Relaxed surfaces of TiBeP (P63/mmc)

Miller indices refer to the conventional cell with roughly a = 3.5 Å, c = 12.8 Å. A slab's termination, or an adsorbate's site, needn't be the most stable one. Unless it was free, the lattice is the bulk crystal's, which may come from another functional.

A (10-14) slab (16 Be, 16 P and 16 Ti atoms), relaxed in r2SCAN:
48
Lattice="3.546 0 0 0 18.0096 0 0 0 22.2387" pbc="T T F"
Be 1.773 3.014 7.334
P 0 7.394 7.288
P 1.773 11.867 7.254
Be 0 16.508 7.332
P 0 2.114 7.817
P 1.773 15.601 7.811
Ti 1.773 0.204 7.902
Be 0 11.102 7.949
Ti 0 13.685 7.917
Ti 0 4.716 7.964
Be 1.773 6.614 7.957
Ti 1.773 9.213 7.962
Be 0 0.843 9.559
P 1.773 5.292 9.605
P 0 9.854 9.65
Be 1.773 14.413 9.604
Ti 1.773 2.741 10.035
Ti 0 7.254 9.996
Ti 1.773 11.781 9.952
Ti 0 16.251 9.997
P 0 13.639 10.35
P 1.773 0.138 10.362
Be 0 4.661 10.438
Be 1.773 9.12 10.399
Be 0 12.237 11.84
Be 1.773 16.696 11.801
P 0 3.21 11.876
P 1.773 7.718 11.889
Ti 0 0.606 12.204
Ti 1.773 5.107 12.242
Ti 1.773 14.104 12.243
Ti 0 9.577 12.287
Be 0 6.945 12.635
P 1.773 11.504 12.589
P 0 16.066 12.633
Be 1.773 2.505 12.679
Ti 0 3.144 14.337
Ti 1.773 7.672 14.322
Be 1.773 10.256 14.289
Ti 0 12.144 14.276
Be 0 14.744 14.282
Ti 1.773 16.642 14.275
P 1.773 1.234 14.421
P 0 5.757 14.428
Be 0 0.334 14.905
Be 1.773 4.849 14.907
P 0 9.491 14.985
P 1.773 13.963 14.95

A (10-14) slab with Cl added as an adsorbate (32 Be, 1 Cl, 32 P and 32 Ti atoms), relaxed in r2SCAN with the first 48 atoms held:
97
Lattice="7.092 0 0 0 18.0096 0 0 0 22.2387" pbc="T T F"
P 0 7.394 6.038
P 3.546 7.394 6.038
P 1.773 11.867 6.004
P 5.319 11.867 6.004
Be 1.773 3.014 6.084
Be 5.319 3.014 6.084
Be 0 16.508 6.082
Be 3.546 16.508 6.082
P 0 2.114 6.567
P 3.546 2.114 6.567
P 1.773 15.601 6.561
P 5.319 15.601 6.561
Ti 1.773 0.204 6.652
Ti 5.319 0.204 6.652
Ti 0 4.716 6.714
Ti 3.546 4.716 6.714
Be 1.773 6.614 6.707
Be 5.319 6.614 6.707
Ti 1.773 9.213 6.712
Ti 5.319 9.213 6.712
Be 0 11.102 6.699
Be 3.546 11.102 6.699
Ti 0 13.685 6.667
Ti 3.546 13.685 6.667
Be 0 0.843 8.309
Be 3.546 0.843 8.309
P 1.773 5.292 8.355
P 5.319 5.292 8.355
P 0 9.854 8.4
P 3.546 9.854 8.4
Be 1.773 14.413 8.354
Be 5.319 14.413 8.354
Ti 0 7.254 8.746
Ti 3.546 7.254 8.746
Ti 1.773 11.781 8.702
Ti 5.319 11.781 8.702
Ti 0 16.251 8.747
Ti 3.546 16.251 8.747
Ti 1.773 2.741 8.785
Ti 5.319 2.741 8.785
P 1.773 0.138 9.112
P 5.319 0.138 9.112
Be 1.773 9.12 9.149
Be 5.319 9.12 9.149
P 0 13.639 9.1
P 3.546 13.639 9.1
Be 0 4.661 9.188
Be 3.546 4.661 9.188
P 0 3.216 10.624
P 3.546 3.209 10.619
P 1.773 7.717 10.637
P 5.319 7.717 10.637
Be 0 12.236 10.591
Be 3.546 12.227 10.584
Be 1.775 16.703 10.57
Be 5.317 16.703 10.57
Ti 0 0.599 10.997
Ti 3.546 0.595 10.961
Ti 1.778 5.11 10.985
Ti 5.314 5.11 10.985
Ti 0 9.571 11.032
Ti 3.546 9.574 11.033
Ti 1.789 14.097 10.991
Ti 5.303 14.097 10.991
P 1.773 11.496 11.33
P 5.319 11.496 11.33
Be 1.77 2.512 11.416
Be 5.322 2.512 11.416
Be 0 6.945 11.385
Be 3.546 6.949 11.382
P 3.546 16.044 11.382
P 0 16.06 11.378
Be 0 14.612 12.868
Be 1.775 10.246 13.03
Be 5.317 10.246 13.03
Ti 0 12.109 13.025
Ti 3.546 12.142 13.02
P 1.805 1.253 13.112
P 5.287 1.253 13.112
Ti 0 3.167 13.083
Ti 3.546 3.162 13.074
Ti 1.775 7.668 13.07
Ti 5.317 7.668 13.07
Be 3.546 14.754 13.057
Ti 1.738 16.614 13.052
Ti 5.354 16.614 13.052
P 0 5.763 13.18
P 3.546 5.767 13.176
Be 3.546 0.302 13.671
Be 1.775 4.864 13.655
Be 5.317 4.864 13.655
P 0 9.488 13.73
P 3.546 9.487 13.733
P 1.766 13.943 13.694
P 5.326 13.943 13.694
Be 0 0.519 13.763
Cl 0 17.041 15.036

A (10-14) slab with Cl added as an adsorbate (32 Be, 1 Cl, 32 P and 32 Ti atoms), relaxed in r2SCAN with the first 48 atoms held:
97
Lattice="7.092 0 0 0 18.0096 0 0 0 22.2387" pbc="T T F"
P 0 7.394 6.038
P 3.546 7.394 6.038
P 1.773 11.867 6.004
P 5.319 11.867 6.004
Be 1.773 3.014 6.084
Be 5.319 3.014 6.084
Be 0 16.508 6.082
Be 3.546 16.508 6.082
P 0 2.114 6.567
P 3.546 2.114 6.567
P 1.773 15.601 6.561
P 5.319 15.601 6.561
Ti 1.773 0.204 6.652
Ti 5.319 0.204 6.652
Ti 0 4.716 6.714
Ti 3.546 4.716 6.714
Be 1.773 6.614 6.707
Be 5.319 6.614 6.707
Ti 1.773 9.213 6.712
Ti 5.319 9.213 6.712
Be 0 11.102 6.699
Be 3.546 11.102 6.699
Ti 0 13.685 6.667
Ti 3.546 13.685 6.667
Be 0 0.843 8.309
Be 3.546 0.843 8.309
P 1.773 5.292 8.355
P 5.319 5.292 8.355
P 0 9.854 8.4
P 3.546 9.854 8.4
Be 1.773 14.413 8.354
Be 5.319 14.413 8.354
Ti 0 7.254 8.746
Ti 3.546 7.254 8.746
Ti 1.773 11.781 8.702
Ti 5.319 11.781 8.702
Ti 0 16.251 8.747
Ti 3.546 16.251 8.747
Ti 1.773 2.741 8.785
Ti 5.319 2.741 8.785
P 1.773 0.138 9.112
P 5.319 0.138 9.112
Be 1.773 9.12 9.149
Be 5.319 9.12 9.149
P 0 13.639 9.1
P 3.546 13.639 9.1
Be 0 4.661 9.188
Be 3.546 4.661 9.188
Be 1.773 16.682 10.546
Be 5.319 16.682 10.546
P 0 3.219 10.634
P 3.546 3.212 10.607
P 1.771 7.714 10.639
P 5.321 7.714 10.639
Be 0 12.229 10.587
Be 3.546 12.23 10.588
Ti 0 0.602 10.988
Ti 3.546 0.591 10.987
Ti 1.779 5.111 10.984
Ti 5.313 5.111 10.984
Ti 0 9.568 11.04
Ti 3.546 9.573 11.036
Ti 1.769 14.094 10.995
Ti 5.323 14.094 10.995
P 1.773 11.495 11.338
P 5.319 11.495 11.338
Be 1.774 2.535 11.41
Be 5.318 2.535 11.41
Be 0 6.935 11.392
Be 3.546 6.949 11.385
P 3.546 16.05 11.384
P 0 16.055 11.391
P 1.807 1.15 12.996
P 5.285 1.15 12.996
Be 1.773 10.242 13.037
Be 5.319 10.242 13.037
Ti 0 12.128 13.024
Ti 3.546 12.129 13.025
Be 0 14.731 13.045
Be 3.546 14.724 13.036
Ti 1.776 16.609 13.034
Ti 5.316 16.609 13.034
Ti 3.546 3.128 13.06
Ti 1.767 7.657 13.073
Ti 5.325 7.657 13.073
Ti 0 3.129 13.152
P 0 5.738 13.202
P 3.546 5.738 13.165
Be 3.546 0.298 13.657
Be 1.779 4.835 13.652
Be 5.313 4.835 13.652
P 0 9.48 13.734
P 3.546 9.479 13.732
P 1.773 13.945 13.703
P 5.319 13.945 13.703
Be 0 0.535 14.007
Cl 0 1.856 15.508

A (10-14) slab with OH added as an adsorbate (32 Be, 1 H, 1 O, 32 P and 32 Ti atoms), relaxed in r2SCAN with the first 48 atoms held:
98
Lattice="7.092 0 0 0 18.0096 0 0 0 22.2387" pbc="T T F"
P 0 7.394 6.038
P 3.546 7.394 6.038
P 1.773 11.867 6.004
P 5.319 11.867 6.004
Be 1.773 3.014 6.084
Be 5.319 3.014 6.084
Be 0 16.508 6.082
Be 3.546 16.508 6.082
P 0 2.114 6.567
P 3.546 2.114 6.567
P 1.773 15.601 6.561
P 5.319 15.601 6.561
Ti 1.773 0.204 6.652
Ti 5.319 0.204 6.652
Ti 0 4.716 6.714
Ti 3.546 4.716 6.714
Be 1.773 6.614 6.707
Be 5.319 6.614 6.707
Ti 1.773 9.213 6.712
Ti 5.319 9.213 6.712
Be 0 11.102 6.699
Be 3.546 11.102 6.699
Ti 0 13.685 6.667
Ti 3.546 13.685 6.667
Be 0 0.843 8.309
Be 3.546 0.843 8.309
P 1.773 5.292 8.355
P 5.319 5.292 8.355
P 0 9.854 8.4
P 3.546 9.854 8.4
Be 1.773 14.413 8.354
Be 5.319 14.413 8.354
Ti 0 7.254 8.746
Ti 3.546 7.254 8.746
Ti 1.773 11.781 8.702
Ti 5.319 11.781 8.702
Ti 0 16.251 8.747
Ti 3.546 16.251 8.747
Ti 1.773 2.741 8.785
Ti 5.319 2.741 8.785
P 1.773 0.138 9.112
P 5.319 0.138 9.112
Be 1.773 9.12 9.149
Be 5.319 9.12 9.149
P 0 13.639 9.1
P 3.546 13.639 9.1
Be 0 4.661 9.188
Be 3.546 4.661 9.188
P 0 3.208 10.622
P 3.546 3.217 10.627
P 1.774 7.717 10.638
P 5.318 7.717 10.638
Be 0 12.228 10.586
Be 3.546 12.238 10.594
Be 1.768 16.703 10.566
Be 5.324 16.703 10.566
Ti -0.001 0.592 10.96
Ti 3.547 0.605 10.991
Ti 1.768 5.109 10.987
Ti 5.324 5.109 10.987
Ti 0 9.576 11.034
Ti 3.546 9.572 11.032
Ti 1.753 14.098 10.99
Ti 5.339 14.098 10.99
P 1.773 11.498 11.334
P 5.319 11.498 11.334
Be 1.776 2.512 11.419
Be 5.316 2.512 11.419
Be 0 6.948 11.383
Be 3.546 6.945 11.385
P 0 16.036 11.363
P 3.546 16.059 11.367
Be 3.546 14.596 12.842
Be 1.77 10.247 13.033
Be 5.322 10.247 13.033
Ti 0 12.148 13.025
Ti 3.546 12.109 13.027
Be 0 14.76 13.044
Ti 1.802 16.624 13.048
Ti 5.289 16.624 13.048
P 1.748 1.252 13.12
P 5.344 1.252 13.12
Ti 0 3.164 13.077
Ti 3.546 3.165 13.088
Ti 1.772 7.668 13.07
Ti 5.32 7.668 13.07
P 0 5.768 13.178
P 3.546 5.762 13.18
Be 0 0.302 13.669
Be 1.771 4.864 13.659
Be 5.321 4.865 13.659
P 0 9.487 13.737
P 3.546 9.489 13.732
P 1.784 13.959 13.706
P 5.308 13.959 13.706
Be 3.546 0.477 13.788
O 3.546 17.092 14.471
H 3.546 16.853 15.398

A (10-14) slab with OH added as an adsorbate (32 Be, 1 H, 1 O, 32 P and 32 Ti atoms), relaxed in r2SCAN with the first 48 atoms held:
98
Lattice="7.092 0 0 0 18.0096 0 0 0 22.2387" pbc="T T F"
P 0 7.394 6.038
P 3.546 7.394 6.038
P 1.773 11.867 6.004
P 5.319 11.867 6.004
Be 1.773 3.014 6.084
Be 5.319 3.014 6.084
Be 0 16.508 6.082
Be 3.546 16.508 6.082
P 0 2.114 6.567
P 3.546 2.114 6.567
P 1.773 15.601 6.561
P 5.319 15.601 6.561
Ti 1.773 0.204 6.652
Ti 5.319 0.204 6.652
Ti 0 4.716 6.714
Ti 3.546 4.716 6.714
Be 1.773 6.614 6.707
Be 5.319 6.614 6.707
Ti 1.773 9.213 6.712
Ti 5.319 9.213 6.712
Be 0 11.102 6.699
Be 3.546 11.102 6.699
Ti 0 13.685 6.667
Ti 3.546 13.685 6.667
Be 0 0.843 8.309
Be 3.546 0.843 8.309
P 1.773 5.292 8.355
P 5.319 5.292 8.355
P 0 9.854 8.4
P 3.546 9.854 8.4
Be 1.773 14.413 8.354
Be 5.319 14.413 8.354
Ti 0 7.254 8.746
Ti 3.546 7.254 8.746
Ti 1.773 11.781 8.702
Ti 5.319 11.781 8.702
Ti 0 16.251 8.747
Ti 3.546 16.251 8.747
Ti 1.773 2.741 8.785
Ti 5.319 2.741 8.785
P 1.773 0.138 9.112
P 5.319 0.138 9.112
Be 1.773 9.12 9.149
Be 5.319 9.12 9.149
P 0 13.639 9.1
P 3.546 13.639 9.1
Be 0 4.661 9.188
Be 3.546 4.661 9.188
Be 5.319 16.687 10.548
P 0.001 3.178 10.615
P 3.543 3.179 10.616
P 5.318 7.724 10.619
Be 0.002 12.231 10.588
Be 3.547 12.232 10.588
Be 1.773 16.692 10.551
P 1.774 7.727 10.657
Ti 3.551 0.594 10.954
Ti 7.087 0.594 10.954
Ti 5.319 5.07 11.028
Ti 0.002 9.573 11.043
Ti 3.551 9.586 11.032
Ti 1.774 14.093 10.997
Ti 5.32 14.095 10.996
Ti 1.77 5.063 11.056
Be 3.55 6.951 11.336
Be 7.086 6.951 11.333
P 1.774 11.497 11.347
P 5.321 11.503 11.346
Be 1.772 2.479 11.431
Be 5.319 2.494 11.433
P 0.001 16.058 11.382
P 3.546 16.058 11.383
P 3.591 5.671 12.995
P 7.031 5.664 12.979
Ti 5.318 7.649 13.035
Be 1.774 10.226 13.048
Be 5.326 10.231 13.036
Ti 0.004 12.13 13.026
Ti 3.546 12.128 13.025
Be 0.001 14.732 13.029
Be 3.547 14.731 13.03
Ti 1.774 16.632 13.027
Ti 5.32 16.629 13.023
Ti 0.01 3.126 13.093
Ti 3.535 3.122 13.094
P 1.773 1.232 13.203
P 5.319 1.22 13.169
Ti 1.788 7.644 13.151
Be 3.548 0.322 13.656
Be 7.09 0.323 13.656
Be 5.315 4.797 13.675
P 3.558 9.466 13.728
P 7.088 9.455 13.741
P 1.774 13.954 13.704
P 5.321 13.956 13.703
Be 1.776 5.199 14.071
O 1.796 6.471 15.007
H 1.04 6.638 15.576
